Relaxed surfaces of CaScAl (I4/mmm)

Miller indices refer to the conventional cell with roughly a = 4.5 Å, c = 15.6 Å. A slab's termination, or an adsorbate's site, needn't be the most stable one. Unless it was free, the lattice is the bulk crystal's, which may come from another functional.

A (001) slab (4 Al, 4 Ca and 4 Sc atoms), relaxed in r2SCAN:
12
Lattice="4.5354 0 0 0 4.5354 0 0 0 28.7116" pbc="T T F"
Ca 0 0 7.631
Al 2.268 2.268 8.456
Sc 2.268 0 10.323
Sc 0 2.268 10.323
Al 2.268 2.268 12.208
Ca 0 0 13.119
Ca 2.268 2.268 15.593
Al 0 0 16.503
Sc 2.268 0 18.389
Sc 0 2.268 18.389
Al 0 0 20.255
Ca 2.268 2.268 21.081
